Relaxed structures from a DFT study of H on N's site in InAl7N8 (Cm)

They can include metastable forms and reference structures, such as a clean host or a free molecule. Learned potentials proposed many of the starting structures, and made any amorphous part.

A periodic cell (Al28HIn4N31, charge +2), relaxed in r2SCAN:
64
Lattice="-5.0701 6.3149 5.4776 5.0701 6.3149 -5.4776 -5.1002 6.3149 -5.4806" pbc="T T T"
Al -0.024 11.034 -8.17
N -0.745 9.469 -7.44
Al -2.628 9.461 -7.293
Al -2.51 12.628 -7.297
N -0.6 12.628 -7.293
Al -2.628 15.794 -7.293
N -2.849 6.313 -5.477
Al -0.766 6.312 -5.46
Al -5.115 9.493 -5.458
N -3.184 9.487 -5.457
In -0.004 9.468 -5.493
N 2.108 9.454 -5.472
N -2.986 12.628 -5.478
Al -5.115 15.763 -5.458
N -3.183 15.77 -5.457
H 2.223 6.312 -5.424
Al -0.041 12.628 -5.441
Al -2.547 11.053 -4.551
Al -2.547 14.203 -4.551
N -5.697 7.994 -4.469
Al -2.602 7.972 -4.474
N -5.762 10.939 -4.47
N -0.675 11.155 -4.47
N -5.761 14.318 -4.47
N -5.697 17.262 -4.468
N -0.716 7.821 -4.449
Al 2.639 8.051 -4.415
N -3.195 4.705 -2.686
Al -0.026 4.759 -2.725
N 1.898 4.758 -2.723
Al -5.094 7.907 -2.693
N -3.195 7.922 -2.686
Al -0.027 7.868 -2.726
N 1.898 7.868 -2.723
Al -5.117 11.029 -2.729
N -3.19 11.035 -2.713
Al -0.016 11.042 -2.739
Al -5.118 14.227 -2.728
N -3.19 14.221 -2.713
N -0.72 6.314 -1.968
N -5.815 9.472 -1.963
Al -2.525 12.628 -2.03
N -0.682 12.628 -1.953
Al -7.647 12.628 -1.927
Al -2.489 3.151 -1.821
N -0.578 3.16 -1.818
Al -2.605 6.313 -1.821
Al -2.489 9.475 -1.821
N -0.578 9.467 -1.817
N -5.713 12.628 -1.845
N -3.16 6.313 0.023
In 0.003 6.313 -0.011
In -5.074 9.473 -0.016
N -2.962 9.488 0.006
In -10.096 12.628 -0.015
Al -2.534 4.749 0.941
Al -2.533 7.878 0.941
N -5.745 7.786 1.008
Al -7.672 10.969 1.004
N -5.786 11.119 1.029
Al -2.431 10.89 1.063
N -3.184 4.736 2.745
Al -5.086 7.899 2.739
N -3.185 7.891 2.745

A periodic cell (Al28HIn4N31), relaxed in r2SCAN:
64
Lattice="-5.0701 6.3149 5.4776 5.0701 6.3149 -5.4776 -5.1002 6.3149 -5.4806" pbc="T T T"
Al -0.032 11.024 -8.201
N -0.755 9.465 -7.445
Al -2.536 12.631 -7.39
Al -2.647 9.448 -7.298
N -0.607 12.629 -7.319
Al -2.648 15.812 -7.295
In 5.038 6.315 -5.472
N 2.097 9.434 -5.461
N -3.178 9.469 -5.46
In -0.014 9.46 -5.491
N -2.981 12.629 -5.516
Al -0.063 12.629 -5.462
N -3.179 15.789 -5.457
Al -2.559 11.055 -4.561
Al -2.559 14.203 -4.56
N -0.697 7.776 -4.481
Al -2.582 7.894 -4.528
N -5.706 8.053 -4.478
N -5.78 10.951 -4.496
N -0.682 11.158 -4.481
N -5.779 14.308 -4.496
N -5.707 17.207 -4.478
Al 2.592 7.915 -4.42
H 2.886 6.315 -4.042
Al -5.137 11.029 -2.756
N -3.223 11.019 -2.759
Al -5.137 14.229 -2.756
N -3.223 14.237 -2.756
N -3.193 4.711 -2.708
Al -0.055 4.745 -2.73
N 1.837 4.697 -2.677
Al -5.102 7.92 -2.724
N -3.194 7.917 -2.708
Al -0.057 7.884 -2.731
N 1.835 7.935 -2.674
Al -0.056 11.068 -2.731
N -0.744 6.314 -1.974
N -5.827 9.478 -1.967
N -0.781 12.629 -1.955
N -5.725 12.629 -1.871
Al -2.688 12.627 -1.884
Al -2.523 3.139 -1.827
N -0.615 3.15 -1.827
Al -2.625 6.314 -1.827
Al -2.524 9.488 -1.827
N -0.615 9.479 -1.827
Al -7.638 12.629 -1.844
Al -0.019 3.181 0.011
N -3.181 6.314 0.017
In 0.011 6.314 -0.031
Al -0.021 9.448 0.012
In -5.084 9.483 -0.013
N -2.973 9.508 0.016
N -8.077 12.629 -0.003
Al -5.207 12.627 -0.029
Al -2.556 4.736 0.947
Al -2.556 7.893 0.947
N -5.753 7.786 0.996
Al -7.651 11.049 0.95
N -5.767 11.165 0.998
Al -2.481 11.034 1.051
Al -5.126 7.875 2.747
N -3.209 4.761 2.756
N -3.209 7.868 2.755

A periodic cell (Al28HIn4N31, charge -2), relaxed in r2SCAN:
64
Lattice="-5.0701 6.3149 5.4776 5.0701 6.3149 -5.4776 -5.1002 6.3149 -5.4806" pbc="T T T"
Al -0.029 10.987 -8.176
N -0.719 9.429 -7.405
Al -2.499 12.604 -7.351
Al -2.605 9.454 -7.314
N -0.579 12.609 -7.295
Al -2.612 15.751 -7.307
H 1.307 7.268 -5.867
In 0.057 9.363 -5.453
N -3.128 9.469 -5.462
In -5.036 12.616 -5.47
N -2.93 12.608 -5.492
N -3.178 15.733 -5.461
In 4.897 6.315 -5.447
Al -5.058 9.502 -5.429
N 2.167 9.541 -5.446
Al -0.022 12.61 -5.433
Al -5.117 15.733 -5.434
Al 2.679 7.891 -4.613
N -0.724 7.706 -4.452
Al -2.592 7.849 -4.524
Al -2.502 11.036 -4.512
N -0.629 11.111 -4.484
Al -2.514 14.18 -4.508
N -5.608 8.101 -4.397
N -5.713 10.953 -4.444
N -5.729 14.271 -4.442
N -5.705 17.164 -4.432
N 1.915 7.846 -2.772
N -3.198 4.689 -2.674
Al -0.027 4.729 -2.728
N 1.898 4.73 -2.738
Al -0.013 7.831 -2.746
Al -5.057 7.914 -2.672
N -3.158 7.876 -2.683
Al -5.075 11.023 -2.683
N -3.158 11.005 -2.714
Al -0.017 11.038 -2.724
Al -5.085 14.177 -2.691
N -3.166 14.189 -2.705
N -0.715 12.594 -1.998
N -0.698 6.286 -1.929
N -5.794 9.458 -1.917
N -5.779 12.599 -1.872
Al -2.487 3.123 -1.799
N -0.561 3.137 -1.794
Al -2.59 6.282 -1.802
Al -2.479 9.447 -1.817
N -0.558 9.43 -1.821
Al -7.658 12.603 -1.806
Al -2.659 12.611 -1.551
N -3.141 6.291 0.048
N -2.893 9.359 0.008
In -4.996 9.549 0.027
Al -5.135 12.521 -0.026
N -8.154 12.598 0.015
Al -2.537 11.068 0.84
Al -2.494 4.748 0.985
N -5.706 7.792 0.993
Al -2.505 7.842 0.981
Al -7.713 11.021 0.965
N -5.871 11.122 1.073
N -3.178 4.716 2.773
Al -5.097 7.849 2.756
N -3.185 7.861 2.773

A periodic cell (Al28HIn4N31, charge -2, atomic moments summing to 0.8 μB), relaxed in r2SCAN:
64
Lattice="-5.0701 6.3149 5.4776 5.0701 6.3149 -5.4776 -5.1002 6.3149 -5.4806" pbc="T T T"
Al -0.025 10.99 -8.171
N -0.709 9.423 -7.403
Al -2.6 9.439 -7.295
Al -2.512 12.601 -7.35
N -0.585 12.603 -7.291
Al -2.607 15.768 -7.293
H 1.257 7.294 -5.905
N -3.165 9.446 -5.453
In 0.061 9.355 -5.455
In -5.038 12.609 -5.469
N -2.932 12.605 -5.489
Al -0.024 6.293 -5.421
Al -5.108 9.461 -5.431
N 2.171 9.471 -5.439
Al -0.019 12.604 -5.439
Al -5.115 15.75 -5.424
N -3.167 15.759 -5.449
Al 2.556 7.751 -4.558
Al -2.612 7.86 -4.503
N -5.722 10.936 -4.453
Al -2.511 11.016 -4.543
N -0.633 11.105 -4.495
Al -2.508 14.19 -4.538
N -0.763 7.753 -4.409
N -5.696 8.032 -4.423
N -5.725 14.274 -4.444
N -5.703 17.184 -4.424
N -3.164 10.996 -2.754
N -3.151 14.198 -2.75
N -3.186 4.689 -2.672
Al -0.009 4.733 -2.717
N 1.9 4.698 -2.676
Al -0.021 7.846 -2.715
Al -5.091 7.898 -2.691
N -3.188 7.886 -2.666
N 1.891 7.88 -2.683
Al -5.081 11.021 -2.7
Al 0.005 11.027 -2.743
Al -5.071 14.174 -2.689
N -0.656 12.603 -2.046
N -0.708 6.287 -1.926
N -5.789 9.46 -1.93
Al -2.486 3.11 -1.803
N -0.566 3.128 -1.809
Al -2.597 6.287 -1.798
Al -2.49 9.467 -1.801
N -0.571 9.451 -1.805
Al -7.624 12.6 -1.802
N -5.729 12.59 -1.83
Al -2.576 12.588 -1.746
N -2.91 9.429 0.033
In -5.011 9.536 0.016
N -8.136 12.604 0.019
In -0.143 12.606 -0.008
N -3.136 6.29 0.053
Al -2.529 11.168 0.897
Al -2.498 4.714 0.975
N -5.699 7.791 0.98
Al -2.502 7.869 0.976
Al -7.681 11.033 0.97
N -5.824 11.14 1.061
Al -5.065 7.864 2.733
N -3.16 4.72 2.77
N -3.158 7.854 2.772

A periodic cell (Al28HIn4N31, charge -4), relaxed in r2SCAN:
64
Lattice="-5.0701 6.3149 5.4776 5.0701 6.3149 -5.4776 -5.1002 6.3149 -5.4806" pbc="T T T"
Al -0.021 11.011 -8.164
N -0.721 9.451 -7.399
Al -2.524 12.633 -7.404
Al -2.606 9.45 -7.269
N -0.593 12.627 -7.301
Al -2.604 15.807 -7.307
N -3.148 6.32 -5.471
In 0.11 9.271 -5.463
N -3.208 9.473 -5.451
N 2.205 9.54 -5.467
In -5.013 12.63 -5.475
N -2.912 12.626 -5.51
Al -0.028 12.619 -5.452
N -3.163 15.806 -5.471
Al 0.109 6.408 -5.368
Al -5.105 15.772 -5.43
Al 2.442 7.629 -4.673
Al -2.5 11.026 -4.56
Al -2.5 14.233 -4.584
Al -2.699 7.884 -4.499
N -5.72 10.977 -4.452
N -0.616 11.086 -4.544
N -5.72 14.29 -4.455
N -0.878 7.8 -4.363
N -5.721 8.061 -4.423
N -5.678 17.165 -4.401
N -3.151 11.038 -2.78
Al 0.007 11.046 -2.781
N -3.161 14.267 -2.826
N -3.187 4.731 -2.669
Al -0.02 4.77 -2.733
Al -5.127 7.932 -2.704
Al -0.025 7.872 -2.727
Al -5.07 11.075 -2.697
Al -5.07 14.203 -2.686
N 1.878 4.684 -2.625
N -3.228 7.923 -2.641
N 1.875 7.933 -2.638
N -0.627 12.631 -2.144
N -0.72 6.316 -1.915
N -5.784 9.511 -1.931
Al -2.491 3.128 -1.816
N -0.577 3.151 -1.836
Al -2.609 6.325 -1.796
Al -2.495 9.514 -1.801
N -0.579 9.486 -1.805
Al -7.639 12.632 -1.794
N -5.749 12.634 -1.841
Al -2.573 12.69 -1.732
H -3.713 11.663 -0.473
Al -0.058 3.164 0.046
N -2.897 9.461 0.045
In -5.001 9.613 0.014
In -0.297 12.616 -0.043
N -3.143 6.331 0.054
N -5.691 7.833 0.94
Al -2.531 11.238 0.945
Al -2.496 4.752 0.966
Al -2.495 7.902 0.97
Al -7.702 11.087 0.958
N -5.846 11.198 1.053
Al -5.055 7.898 2.699
N -3.158 4.752 2.755
N -3.153 7.888 2.76

A periodic cell (Al28HIn4N31, charge -3, atomic moments summing to 0.4 μB), relaxed in r2SCAN:
64
Lattice="-5.0701 6.3149 5.4776 5.0701 6.3149 -5.4776 -5.1002 6.3149 -5.4806" pbc="T T T"
Al -0.007 11.019 -8.157
N -0.721 9.466 -7.394
Al -2.513 12.643 -7.368
Al -2.609 9.479 -7.291
N -0.589 12.637 -7.297
Al -2.603 15.804 -7.308
N -3.124 6.331 -5.466
In 0.093 9.323 -5.454
N -3.2 9.499 -5.46
N 2.193 9.551 -5.469
In -5.025 12.635 -5.47
N -2.921 12.637 -5.496
N -3.148 15.797 -5.463
Al 0.038 6.425 -5.415
Al -0.023 12.633 -5.444
Al -5.087 15.769 -5.427
Al 2.467 7.735 -4.655
Al -2.682 7.903 -4.505
Al -2.504 11.046 -4.542
N -0.622 11.115 -4.52
Al -2.501 14.228 -4.547
N -0.857 7.816 -4.373
N -5.726 8.073 -4.427
N -5.724 10.982 -4.444
N -5.716 14.298 -4.449
N -5.654 17.165 -4.397
N -3.155 11.047 -2.754
Al -0.001 11.064 -2.758
N -3.159 14.253 -2.767
N -3.175 4.739 -2.676
N 1.897 4.734 -2.698
Al -0.017 4.783 -2.737
Al -5.119 7.943 -2.702
N -3.22 7.93 -2.654
Al -0.027 7.885 -2.725
N 1.888 7.915 -2.68
Al -5.077 11.08 -2.691
Al -5.076 14.218 -2.684
N -0.653 12.645 -2.088
N -0.71 6.328 -1.919
N -5.786 9.514 -1.929
Al -2.485 3.154 -1.817
N -0.568 3.173 -1.83
Al -2.601 6.334 -1.799
Al -2.49 9.508 -1.801
N -0.568 9.489 -1.8
Al -7.641 12.644 -1.795
N -5.752 12.649 -1.839
Al -2.586 12.654 -1.689
H -3.738 11.662 -0.447
Al -0.046 3.183 0.047
N -2.901 9.441 0.039
In -5.007 9.602 0.018
In -0.241 12.622 -0.013
N -3.14 6.333 0.052
Al -2.47 11.165 0.89
Al -2.499 4.762 0.972
N -5.694 7.834 0.962
Al -2.494 7.896 0.976
Al -7.682 11.092 0.956
N -5.821 11.218 1.043
Al -5.064 7.904 2.719
N -3.164 4.759 2.764
N -3.16 7.899 2.765

A periodic cell (Al28HIn4N31, charge -1, atomic moments summing to 0.4 μB), relaxed in r2SCAN:
64
Lattice="-5.0701 6.3149 5.4776 5.0701 6.3149 -5.4776 -5.1002 6.3149 -5.4806" pbc="T T T"
Al -0.064 11.027 -8.217
N -0.757 9.463 -7.445
Al -2.536 12.633 -7.429
Al -2.644 9.454 -7.295
Al 2.539 9.451 -7.296
N -0.607 12.634 -7.317
Al -2.643 15.797 -7.32
In 4.978 6.331 -5.485
In -0.01 9.434 -5.491
Al -5.106 9.501 -5.455
N 2.093 9.476 -5.459
N -2.967 12.633 -5.532
Al -0.061 12.629 -5.463
N -3.21 15.782 -5.484
N -3.164 9.472 -5.448
Al -2.558 14.213 -4.574
N -0.697 7.744 -4.488
Al -2.584 7.876 -4.529
Al 2.611 7.86 -4.542
N -5.676 8.076 -4.458
N -5.76 10.964 -4.482
Al -2.548 11.066 -4.548
N -0.673 11.147 -4.493
N -5.777 14.301 -4.488
N -5.757 17.212 -4.493
H 2.897 6.313 -3.984
N -3.222 14.251 -2.78
N -3.229 4.711 -2.697
Al -0.076 4.732 -2.721
N 1.816 4.685 -2.659
Al -5.098 7.926 -2.718
N -3.188 7.921 -2.704
Al -0.048 7.875 -2.745
N 1.841 7.935 -2.727
Al -5.113 11.044 -2.733
N -3.195 11.063 -2.727
Al -0.028 11.058 -2.749
Al -5.132 14.222 -2.745
N -0.747 6.313 -1.968
N -5.816 9.485 -1.957
N -0.712 12.619 -2.01
N -0.617 3.139 -1.81
Al -2.633 6.313 -1.826
Al -2.52 9.498 -1.827
N -0.612 9.474 -1.842
Al -7.631 12.627 -1.827
N -5.713 12.629 -1.837
Al -2.616 12.704 -1.812
N -3.177 6.318 0.022
In 0.026 6.32 -0.032
In -5.071 9.513 0
N -2.963 9.479 0.009
Al -0.051 9.452 0.008
Al -5.155 12.537 0.036
N -8.118 12.623 -0.001
Al -2.543 4.742 0.947
Al -2.55 7.892 0.947
N -5.749 7.794 0.986
Al -7.718 11.037 0.953
N -5.871 11.115 1.048
Al -2.579 11.093 1.01
Al -5.106 7.879 2.735
N -3.185 4.76 2.751
N -3.193 7.871 2.757

A periodic cell (Al28HIn4N31, charge +1, atomic moments summing to 0.4 μB), relaxed in r2SCAN:
64
Lattice="-5.0701 6.3149 5.4776 5.0701 6.3149 -5.4776 -5.1002 6.3149 -5.4806" pbc="T T T"
Al -0.012 11.029 -8.157
N -0.732 9.461 -7.425
Al -2.62 9.452 -7.283
Al -2.512 12.628 -7.308
N -0.592 12.628 -7.287
Al -2.62 15.804 -7.283
N -2.859 6.313 -5.473
Al -0.729 6.313 -5.475
In 0.026 9.447 -5.479
Al -5.112 9.486 -5.452
N -3.174 9.474 -5.452
In -5.083 12.628 -5.484
N -2.972 12.628 -5.477
Al -5.112 15.769 -5.451
N -3.175 15.782 -5.452
N 2.135 9.379 -5.439
Al -0.032 12.628 -5.438
Al -2.534 11.045 -4.563
Al -2.534 14.211 -4.562
Al -2.601 7.962 -4.464
N -5.762 10.938 -4.477
N -0.658 11.146 -4.478
N -5.762 14.318 -4.477
N -0.714 7.812 -4.437
Al 2.644 7.882 -4.384
N -5.661 8.011 -4.449
N -5.661 17.245 -4.449
N -3.189 11.016 -2.762
N -3.189 14.24 -2.762
N -3.182 4.703 -2.662
N 1.887 4.729 -2.659
Al -0.022 4.752 -2.71
Al -5.082 7.912 -2.68
N -3.182 7.924 -2.662
Al -0.022 7.874 -2.71
N 1.887 7.898 -2.659
Al -5.109 11.025 -2.74
Al -0.023 11.048 -2.735
Al -5.109 14.231 -2.74
N -0.715 6.313 -1.957
Al -2.586 12.628 -2.014
N -0.703 12.628 -1.959
N -5.802 9.48 -1.948
Al -7.646 12.628 -1.923
N -5.725 12.628 -1.869
Al -2.49 3.126 -1.805
N -0.582 3.151 -1.811
Al -2.595 6.313 -1.802
Al -2.49 9.501 -1.805
N -0.582 9.475 -1.81
H -3.163 12.628 -0.432
N -3.151 6.313 0.038
In -5.044 9.495 -0.001
N -2.936 9.563 0.038
In -10.132 12.628 -0.004
Al -2.532 4.713 0.947
Al -2.532 7.914 0.947
N -5.728 7.795 1
Al -7.672 10.979 1.014
N -5.785 11.129 1.041
Al -2.426 11.059 1.093
Al -5.093 7.893 2.743
N -3.188 4.739 2.75
N -3.188 7.888 2.75

A periodic cell (Al28HIn4N31, charge +2), relaxed in r2SCAN:
64
Lattice="-5.0701 6.3149 5.4776 5.0701 6.3149 -5.4776 -5.1002 6.3149 -5.4806" pbc="T T T"
Al 0.036 10.838 -8.319
N -0.745 9.465 -7.424
H -0.627 12.623 -7.376
Al -2.635 9.465 -7.299
Al -2.783 12.631 -7.318
Al -2.635 15.798 -7.298
N -2.978 6.317 -5.477
N 1.914 6.317 -5.452
N -3.174 9.473 -5.452
In 0.01 9.463 -5.478
N 2.112 9.474 -5.47
In -5.104 12.631 -5.465
N -2.953 12.631 -5.486
N -3.173 15.791 -5.451
Al -0.038 6.317 -5.441
N -0.673 7.786 -4.468
Al -2.54 7.89 -4.547
Al 2.528 7.889 -4.54
N -5.764 8.002 -4.491
N -5.744 10.939 -4.459
Al -2.554 11.039 -4.522
Al -2.555 14.222 -4.522
N -5.745 14.325 -4.459
N -5.764 17.261 -4.49
N -0.674 11.138 -4.449
Al -5.03 8.117 -2.846
N -3.196 4.73 -2.711
Al -0.044 4.747 -2.732
N 1.893 4.746 -2.723
N -3.194 7.904 -2.71
Al -0.043 7.887 -2.732
N 1.894 7.887 -2.723
N -3.19 11.032 -2.716
Al -5.1 11.063 -2.715
Al -0.018 11.055 -2.692
Al -5.1 14.202 -2.716
N -3.19 14.231 -2.716
N -0.709 6.317 -1.952
N -0.72 12.631 -1.966
N -5.815 9.484 -1.947
Al -2.497 3.147 -1.816
N -0.586 3.169 -1.817
Al -2.597 6.316 -1.825
Al -2.497 9.489 -1.815
N -0.586 9.464 -1.815
Al -7.591 12.632 -1.83
N -5.673 12.632 -1.811
Al -2.609 12.632 -1.827
Al -0.021 3.174 0.015
N -3.155 6.316 0.029
In -5.059 9.485 0
N -2.958 9.475 0.008
Al -0.02 9.46 0.017
In -10.147 12.631 -0.026
Al -5.004 6.316 0.324
Al -7.61 11.059 0.931
Al -2.542 11.059 0.938
Al -2.517 4.713 0.969
N -5.745 7.808 1.028
Al -2.517 7.92 0.969
N -5.743 11.162 1.01
N -3.176 4.754 2.763
Al -5.088 7.892 2.786
N -3.176 7.879 2.762

A periodic cell (Al28HIn4N31), relaxed in r2SCAN:
64
Lattice="-5.0701 6.3149 5.4776 5.0701 6.3149 -5.4776 -5.1002 6.3149 -5.4806" pbc="T T T"
Al -0.034 11.017 -8.191
N -0.776 9.451 -7.468
Al -2.505 12.712 -7.407
Al -2.648 9.498 -7.318
Al -2.649 15.817 -7.322
H 0.142 11.57 -6.595
In -5.107 6.337 -5.459
N -2.995 6.334 -5.487
Al -0.056 6.338 -5.457
N 1.899 6.341 -5.464
N -3.188 9.494 -5.463
In -0.036 9.518 -5.506
N 2.081 9.517 -5.502
N -2.924 12.639 -5.542
N -3.169 15.796 -5.467
Al -5.12 15.794 -5.441
Al 2.501 7.936 -4.563
Al -2.541 14.21 -4.553
N -0.706 7.808 -4.486
Al -2.585 7.908 -4.531
N -5.795 8.065 -4.534
N -5.746 10.978 -4.491
Al -2.567 11.065 -4.526
N -5.731 14.319 -4.483
N -5.765 17.259 -4.463
N -0.715 11.127 -4.362
N -3.187 4.744 -2.761
Al -0.035 4.784 -2.755
Al -5.217 7.923 -2.773
N 1.839 7.944 -2.762
N 1.884 4.789 -2.728
N -3.263 7.908 -2.712
Al -0.061 7.909 -2.747
Al -5.119 11.061 -2.74
N -3.214 11.052 -2.717
Al -0.037 11.066 -2.663
Al -5.106 14.227 -2.739
N -3.187 14.238 -2.739
N -0.743 6.338 -1.987
N -5.837 9.507 -1.98
Al -2.518 3.185 -1.852
N -0.595 3.193 -1.85
N -0.726 12.653 -1.943
Al -2.631 6.325 -1.826
Al -2.541 9.482 -1.83
N -0.614 9.472 -1.792
N -5.683 12.647 -1.829
Al -2.615 12.646 -1.835
Al -7.604 12.659 -1.838
In 0.041 6.335 -0.052
Al -0.031 3.199 -0.001
In -5.079 9.461 -0.034
N -2.971 9.494 0.006
N -3.106 6.359 0.061
Al -5.019 6.236 0.203
Al -7.618 11.071 0.922
Al -2.546 11.077 0.946
Al -2.522 4.753 0.953
N -5.731 7.765 0.996
Al -2.509 7.933 0.965
N -5.741 11.165 0.976
N -3.189 4.783 2.76
Al -5.1 7.895 2.758
N -3.192 7.902 2.757

A periodic cell (Al28HIn4N31, charge -2), relaxed in r2SCAN:
64
Lattice="-5.0701 6.3149 5.4776 5.0701 6.3149 -5.4776 -5.1002 6.3149 -5.4806" pbc="T T T"
In -0.048 12.61 -10.852
Al -0.123 11.055 -8.025
N -0.794 9.344 -7.49
Al -2.406 12.638 -7.462
Al -2.643 9.45 -7.329
Al -2.657 15.781 -7.319
In -0.029 9.583 -5.553
N -2.923 12.62 -5.561
Al -0.053 6.307 -5.463
N 1.902 6.3 -5.45
N -3.179 9.48 -5.479
N 2.1 9.468 -5.483
Al 0.018 12.495 -5.473
N -3.177 15.762 -5.458
Al -5.128 15.761 -5.419
Al -2.554 7.895 -4.556
N -0.677 7.81 -4.528
Al 2.523 7.895 -4.525
N -5.77 8.068 -4.532
N -5.72 10.961 -4.503
Al -2.544 11.052 -4.54
Al -2.531 14.172 -4.542
N -5.733 14.266 -4.495
N -5.763 17.198 -4.424
N -0.71 11.13 -4.326
Al -0.048 4.74 -2.775
N -3.212 7.899 -2.769
Al -0.075 7.891 -2.768
N 1.806 7.923 -2.752
Al -5.106 14.176 -2.751
N -3.195 4.706 -2.744
N 1.85 4.715 -2.743
Al -5.221 7.906 -2.727
Al -5.113 11.043 -2.747
N -3.207 11.033 -2.718
N -3.192 14.195 -2.725
Al -0.033 11.053 -2.65
N -0.76 6.307 -2.021
N -5.865 9.541 -2.002
N -0.718 12.616 -1.876
Al -2.525 3.154 -1.84
N -0.601 3.16 -1.847
Al -2.667 6.3 -1.819
Al -2.54 9.447 -1.837
N -0.617 9.449 -1.781
Al -7.607 12.617 -1.83
N -5.683 12.61 -1.833
Al -2.603 12.613 -1.814
H -4.934 7.376 -1.175
In 0.046 6.307 -0.1
In -5.106 9.351 -0.052
Al -0.019 3.18 -0.007
N -2.984 9.441 0.001
N -8.064 12.618 -0.001
N -3.057 6.283 0.081
Al -7.627 11.034 0.938
Al -2.506 4.715 0.962
Al -2.521 7.865 0.96
Al -2.54 11.022 0.956
N -5.743 11.122 0.955
N -5.755 7.707 1.064
N -3.192 4.75 2.771
Al -5.108 7.841 2.776
N -3.199 7.851 2.764

A periodic cell (Al28HIn4N31, charge -2, atomic moments summing to 0.8 μB), relaxed in r2SCAN:
64
Lattice="-5.0701 6.3149 5.4776 5.0701 6.3149 -5.4776 -5.1002 6.3149 -5.4806" pbc="T T T"
In -0.03 12.612 -10.854
Al -0.063 11.155 -8.15
N -0.76 9.451 -7.489
Al -2.632 9.475 -7.332
Al -2.476 12.621 -7.347
Al -2.641 15.755 -7.329
N 1.902 6.296 -5.452
N -3.174 9.474 -5.479
In -0.025 9.55 -5.541
N 2.089 9.461 -5.48
N -3.022 12.616 -5.486
Al -0.033 12.594 -5.485
N -3.181 15.757 -5.468
Al -5.132 15.762 -5.441
Al -2.536 7.893 -4.561
N -0.661 7.797 -4.533
Al 2.515 7.887 -4.521
N -5.784 8.043 -4.496
N -5.744 10.938 -4.489
Al -2.562 11.051 -4.531
Al -2.564 14.176 -4.524
N -5.758 14.289 -4.483
N -5.788 17.195 -4.472
N -0.701 11.156 -4.395
N -3.147 4.649 -2.757
Al -0.063 4.736 -2.761
N -3.138 7.945 -2.785
Al -0.078 7.869 -2.762
N 1.839 4.727 -2.739
Al -5.129 7.791 -2.713
N 1.816 7.883 -2.743
Al -5.116 11.018 -2.743
N -3.202 11.034 -2.713
Al -0.029 11.059 -2.685
Al -5.115 14.216 -2.741
N -3.203 14.194 -2.707
N -0.785 6.3 -2.013
N -5.847 9.478 -2.021
Al -2.719 6.298 -1.857
N -0.714 12.612 -1.891
Al -2.509 3.134 -1.833
N -0.588 3.145 -1.818
Al -2.518 9.459 -1.839
N -0.597 9.457 -1.806
Al -7.602 12.612 -1.837
N -5.682 12.616 -1.841
Al -2.605 12.612 -1.814
H -4.806 7.452 -1.126
In -0.029 6.303 -0.071
In -5.11 9.358 -0.065
Al -0.022 3.157 0.023
N -2.991 9.44 -0.005
N -8.049 12.612 -0.008
Al -5.116 12.613 0.009
N -3.094 6.274 0.071
Al -7.614 11.02 0.93
Al -2.556 11.018 0.95
Al -2.522 4.71 0.958
Al -2.538 7.868 0.95
N -5.736 11.119 0.954
N -5.781 7.739 1.083
N -3.189 4.738 2.766
Al -5.102 7.849 2.785
N -3.186 7.86 2.766

A periodic cell (Al28HIn4N31, charge -4), relaxed in r2SCAN:
64
Lattice="-5.0701 6.3149 5.4776 5.0701 6.3149 -5.4776 -5.1002 6.3149 -5.4806" pbc="T T T"
Al -0.133 11.277 -8.07
N -0.748 9.396 -7.524
Al -2.356 12.568 -7.365
Al -2.603 9.5 -7.341
Al -2.58 15.733 -7.334
H -1.058 13.592 -6.751
In -0.021 9.636 -5.589
Al -0.033 12.558 -5.612
N -2.955 6.318 -5.474
Al -0.018 6.316 -5.478
N 1.928 6.31 -5.457
Al -5.096 9.503 -5.475
N -3.15 9.497 -5.487
N 2.105 9.478 -5.477
N -3.034 12.612 -5.482
N -3.13 15.749 -5.478
Al -5.08 15.757 -5.442
In -5.089 6.312 -5.302
N -0.621 7.83 -4.562
Al -2.496 7.931 -4.564
Al 2.545 7.896 -4.502
N -5.763 8.101 -4.514
N -5.718 10.96 -4.494
Al -2.526 11.075 -4.536
Al -2.512 14.158 -4.548
N -5.718 14.286 -4.497
N -5.748 17.166 -4.488
N -0.679 11.171 -4.332
N -3.133 4.645 -2.771
Al -0.097 4.746 -2.778
N 1.775 4.688 -2.763
Al -0.064 7.88 -2.775
N -3.078 8.032 -2.798
Al -5.072 11.035 -2.754
Al -5.077 14.206 -2.759
Al -5.099 7.728 -2.701
N 1.827 7.891 -2.742
N -3.166 11.064 -2.707
Al 0.014 11.073 -2.652
N -3.161 14.194 -2.717
N -0.825 6.319 -2.043
N -5.775 9.5 -2.034
Al -2.861 6.332 -1.859
N -0.669 12.632 -1.855
N -0.591 3.149 -1.826
Al -2.506 3.153 -1.84
Al -2.468 9.496 -1.836
N -0.555 9.468 -1.793
Al -7.574 12.625 -1.826
N -5.651 12.617 -1.847
Al -2.559 12.629 -1.809
In -0.029 6.31 -0.125
In -5.074 9.359 -0.072
N -2.955 9.462 0
N -3.046 6.31 0.111
Al -7.605 11.024 0.934
N -5.728 11.13 0.922
Al -2.499 4.731 0.962
Al -2.5 7.886 0.963
Al -2.512 11.043 0.985
N -5.718 7.736 1.074
N -3.144 4.741 2.786
Al -5.07 7.856 2.788
N -3.161 7.865 2.776
